Relaxed surfaces of ScNi4P3 (P4/mmm)

Miller indices refer to the conventional cell with roughly a = 3.8 Å, c = 7.2 Å. A slab's termination, or an adsorbate's site, needn't be the most stable one. Unless it was free, the lattice is the bulk crystal's, which may come from another functional.

A (102) slab (16 Ni, 12 P and 4 Sc atoms), relaxed in RPBE:
32
Lattice="3.7896 0 0 0 10.5055 0 0 0 24.6794" pbc="T T F"
Ni 1.895 1.434 7.795
P 1.895 9.682 7.846
P 0 2.458 8.357
Ni 0 4.777 8.356
Sc 0 7.798 8.505
Ni 0 0.109 8.726
P 1.895 5.78 8.69
Ni 1.895 3.471 9.283
Ni 1.895 9.404 10.112
P 1.895 7.166 10.518
Ni 0 2.072 10.596
P 0 10.305 11.023
Sc 0 5.032 11.073
Ni 0 7.998 11.399
P 1.895 2.927 11.493
Ni 1.895 0.733 11.993
Ni 1.895 6.608 12.686
P 1.895 4.414 13.186
Ni 0 9.848 13.28
Sc 0 2.308 13.607
P 0 7.542 13.656
Ni 0 5.268 14.083
P 1.895 0.174 14.162
Ni 1.895 8.443 14.568
Ni 1.895 3.869 15.397
P 1.895 1.561 15.99
Ni 0 7.231 15.953
Sc 0 10.049 16.174
Ni 0 2.563 16.323
P 0 4.882 16.323
P 1.895 8.164 16.834
Ni 1.895 5.906 16.885

A (102) slab with H added as an adsorbate (1 H, 32 Ni, 24 P and 8 Sc atoms), relaxed in RPBE with the first 32 atoms held:
65
Lattice="7.5793 0 0 0 10.5055 0 0 0 24.6794" pbc="T T F"
Ni 1.895 1.434 6.545
Ni 5.684 1.434 6.545
P 1.895 9.682 6.596
P 5.684 9.682 6.596
P 0 2.458 7.107
P 3.79 2.458 7.107
Ni 0 4.777 7.106
Ni 3.79 4.777 7.106
Sc 0 7.798 7.255
Sc 3.79 7.798 7.255
P 1.895 5.78 7.44
P 5.684 5.78 7.44
Ni 0 0.109 7.476
Ni 3.79 0.109 7.476
Ni 1.895 3.471 8.033
Ni 5.684 3.471 8.033
Ni 1.895 9.404 8.862
Ni 5.684 9.404 8.862
Ni 0 2.072 9.346
Ni 3.79 2.072 9.346
P 1.895 7.166 9.268
P 5.684 7.166 9.268
Sc 0 5.032 9.823
Sc 3.79 5.032 9.823
P 0 10.305 9.773
P 3.79 10.305 9.773
Ni 0 7.998 10.149
Ni 3.79 7.998 10.149
P 1.895 2.927 10.243
P 5.684 2.927 10.243
Ni 1.895 0.733 10.743
Ni 5.684 0.733 10.743
Ni 1.895 6.597 11.434
Ni 5.684 6.618 11.437
P 1.895 4.412 11.927
P 5.684 4.426 11.937
Ni 0.001 9.841 12.039
Ni 3.789 9.841 12.039
Sc 3.797 2.32 12.355
Sc 7.572 2.32 12.355
P 3.796 7.548 12.408
P 7.573 7.548 12.408
Ni 0.008 5.29 12.841
Ni 3.782 5.29 12.841
P 1.895 0.188 12.914
P 5.684 0.193 12.912
Ni 1.895 8.455 13.242
Ni 5.684 8.439 13.339
Ni 1.895 3.843 14.107
Ni 5.684 3.893 14.147
P 1.895 1.575 14.749
P 5.684 1.586 14.733
Ni 0.008 7.295 14.712
Ni 3.782 7.295 14.712
Sc 3.801 10.079 14.896
Sc 7.568 10.079 14.896
Ni 3.792 2.582 15.074
Ni 7.577 2.582 15.074
P 3.802 4.893 15.073
P 7.567 4.893 15.073
Ni 1.895 5.909 15.47
Ni 5.684 5.933 15.636
P 5.684 8.186 15.608
P 1.895 8.19 15.711
H 1.895 8.144 17.157

A (102) slab with H added as an adsorbate (1 H, 32 Ni, 24 P and 8 Sc atoms), relaxed in RPBE with the first 32 atoms held:
65
Lattice="7.5793 0 0 0 10.5055 0 0 0 24.6794" pbc="T T F"
Ni 1.895 1.434 6.545
Ni 5.684 1.434 6.545
P 1.895 9.682 6.596
P 5.684 9.682 6.596
P 0 2.458 7.107
P 3.79 2.458 7.107
Ni 0 4.777 7.106
Ni 3.79 4.777 7.106
Sc 0 7.798 7.255
Sc 3.79 7.798 7.255
P 1.895 5.78 7.44
P 5.684 5.78 7.44
Ni 0 0.109 7.476
Ni 3.79 0.109 7.476
Ni 1.895 3.471 8.033
Ni 5.684 3.471 8.033
Ni 1.895 9.404 8.862
Ni 5.684 9.404 8.862
Ni 0 2.072 9.346
Ni 3.79 2.072 9.346
P 1.895 7.166 9.268
P 5.684 7.166 9.268
Sc 0 5.032 9.823
Sc 3.79 5.032 9.823
P 0 10.305 9.773
P 3.79 10.305 9.773
Ni 0 7.998 10.149
Ni 3.79 7.998 10.149
P 1.895 2.927 10.243
P 5.684 2.927 10.243
Ni 1.895 0.733 10.743
Ni 5.684 0.733 10.743
Ni 1.885 6.619 11.444
Ni 5.694 6.619 11.444
P 1.88 4.421 11.943
P 5.699 4.421 11.943
Ni 3.79 9.826 12.013
Ni 0 9.854 12.054
Sc 3.79 2.307 12.339
Sc 0 2.302 12.405
P 0 7.548 12.418
P 3.79 7.538 12.409
Ni 3.79 5.265 12.814
P 1.907 0.184 12.894
P 5.673 0.184 12.894
Ni 0 5.286 12.885
Ni 1.894 8.464 13.327
Ni 5.685 8.464 13.327
Ni 1.835 3.856 14.159
Ni 5.744 3.856 14.159
P 1.919 1.606 14.644
P 5.661 1.606 14.644
Ni 0 7.288 14.719
Ni 3.79 7.257 14.695
Sc 3.79 10.089 14.916
Ni 3.79 2.619 15.053
P 3.79 4.898 15.052
Sc 0 10.162 15.078
P 0 4.837 15.151
Ni 0 2.454 15.351
Ni 1.888 5.929 15.597
Ni 5.691 5.929 15.597
P 1.904 8.192 15.593
P 5.676 8.192 15.593
H 0 1.338 16.494

A (102) slab with H added as an adsorbate (1 H, 32 Ni, 24 P and 8 Sc atoms), relaxed in RPBE with the first 32 atoms held:
65
Lattice="7.5793 0 0 0 10.5055 0 0 0 24.6794" pbc="T T F"
Ni 1.895 1.434 6.545
Ni 5.684 1.434 6.545
P 1.895 9.682 6.596
P 5.684 9.682 6.596
P 0 2.458 7.107
P 3.79 2.458 7.107
Ni 0 4.777 7.106
Ni 3.79 4.777 7.106
Sc 0 7.798 7.255
Sc 3.79 7.798 7.255
P 1.895 5.78 7.44
P 5.684 5.78 7.44
Ni 0 0.109 7.476
Ni 3.79 0.109 7.476
Ni 1.895 3.471 8.033
Ni 5.684 3.471 8.033
Ni 1.895 9.404 8.862
Ni 5.684 9.404 8.862
Ni 0 2.072 9.346
Ni 3.79 2.072 9.346
P 1.895 7.166 9.268
P 5.684 7.166 9.268
Sc 0 5.032 9.823
Sc 3.79 5.032 9.823
P 0 10.305 9.773
P 3.79 10.305 9.773
Ni 0 7.998 10.149
Ni 3.79 7.998 10.149
P 1.895 2.927 10.243
P 5.684 2.927 10.243
Ni 1.895 0.733 10.743
Ni 5.684 0.733 10.743
Ni 5.684 6.61 11.435
Ni 1.895 6.626 11.463
P 1.895 4.414 11.937
P 5.684 4.418 11.936
Ni 0.014 9.829 12.033
Ni 3.775 9.829 12.033
Sc 3.793 2.309 12.349
Sc 7.576 2.309 12.349
P 0.004 7.545 12.415
P 3.785 7.545 12.415
Ni 0.005 5.276 12.84
Ni 3.785 5.276 12.84
P 1.895 0.181 12.907
P 5.684 0.167 12.886
Ni 5.684 8.419 13.321
Ni 1.895 8.465 13.394
Ni 1.895 3.833 14.125
Ni 5.684 3.845 14.139
P 5.684 1.558 14.731
Ni 3.797 7.2 14.73
Ni 7.572 7.2 14.73
P 1.895 1.512 14.763
Sc 3.866 10.06 14.859
Sc 7.503 10.06 14.859
Ni 0.008 2.538 15.065
Ni 3.782 2.538 15.065
P 3.804 4.839 15.068
P 7.565 4.839 15.068
Ni 5.684 5.873 15.647
P 1.895 7.986 15.59
P 5.684 8.15 15.602
Ni 1.895 5.793 15.661
H 1.895 8.895 16.728

A (102) slab with S added as an adsorbate (32 Ni, 24 P, 1 S and 8 Sc atoms), relaxed in RPBE with the first 32 atoms held:
65
Lattice="7.5793 0 0 0 10.5055 0 0 0 24.6794" pbc="T T F"
Ni 1.895 1.434 6.545
Ni 5.684 1.434 6.545
P 1.895 9.682 6.596
P 5.684 9.682 6.596
P 0 2.458 7.107
P 3.79 2.458 7.107
Ni 0 4.777 7.106
Ni 3.79 4.777 7.106
Sc 0 7.798 7.255
Sc 3.79 7.798 7.255
P 1.895 5.78 7.44
P 5.684 5.78 7.44
Ni 0 0.109 7.476
Ni 3.79 0.109 7.476
Ni 1.895 3.471 8.033
Ni 5.684 3.471 8.033
Ni 1.895 9.404 8.862
Ni 5.684 9.404 8.862
Ni 0 2.072 9.346
Ni 3.79 2.072 9.346
P 1.895 7.166 9.268
P 5.684 7.166 9.268
Sc 0 5.032 9.823
Sc 3.79 5.032 9.823
P 0 10.305 9.773
P 3.79 10.305 9.773
Ni 0 7.998 10.149
Ni 3.79 7.998 10.149
P 1.895 2.927 10.243
P 5.684 2.927 10.243
Ni 1.895 0.733 10.743
Ni 5.684 0.733 10.743
Ni 5.684 6.619 11.436
Ni 1.895 6.644 11.452
P 1.895 4.439 11.906
P 5.684 4.423 11.928
Ni 3.792 9.857 12.046
Ni 7.577 9.857 12.046
Sc 0.001 2.319 12.342
Sc 3.788 2.319 12.342
P 3.792 7.554 12.411
P 7.577 7.554 12.411
Ni 0.003 5.281 12.824
Ni 3.787 5.281 12.824
P 1.895 0.163 12.914
P 5.684 0.187 12.918
Ni 5.684 8.466 13.32
Ni 1.895 8.451 13.372
Ni 1.895 3.881 14.093
Ni 5.684 3.866 14.135
P 1.895 1.635 14.596
P 5.684 1.559 14.743
Ni 3.804 7.195 14.701
Ni 7.565 7.195 14.701
Sc 0.006 10.074 15.005
Sc 3.784 10.074 15.005
Ni 0.002 2.57 15.057
Ni 3.788 2.57 15.057
P 3.814 4.86 15.057
P 7.554 4.86 15.057
P 1.895 7.93 15.558
P 5.684 8.161 15.584
Ni 1.895 5.774 15.679
Ni 5.684 5.895 15.662
S 1.895 9.618 16.836
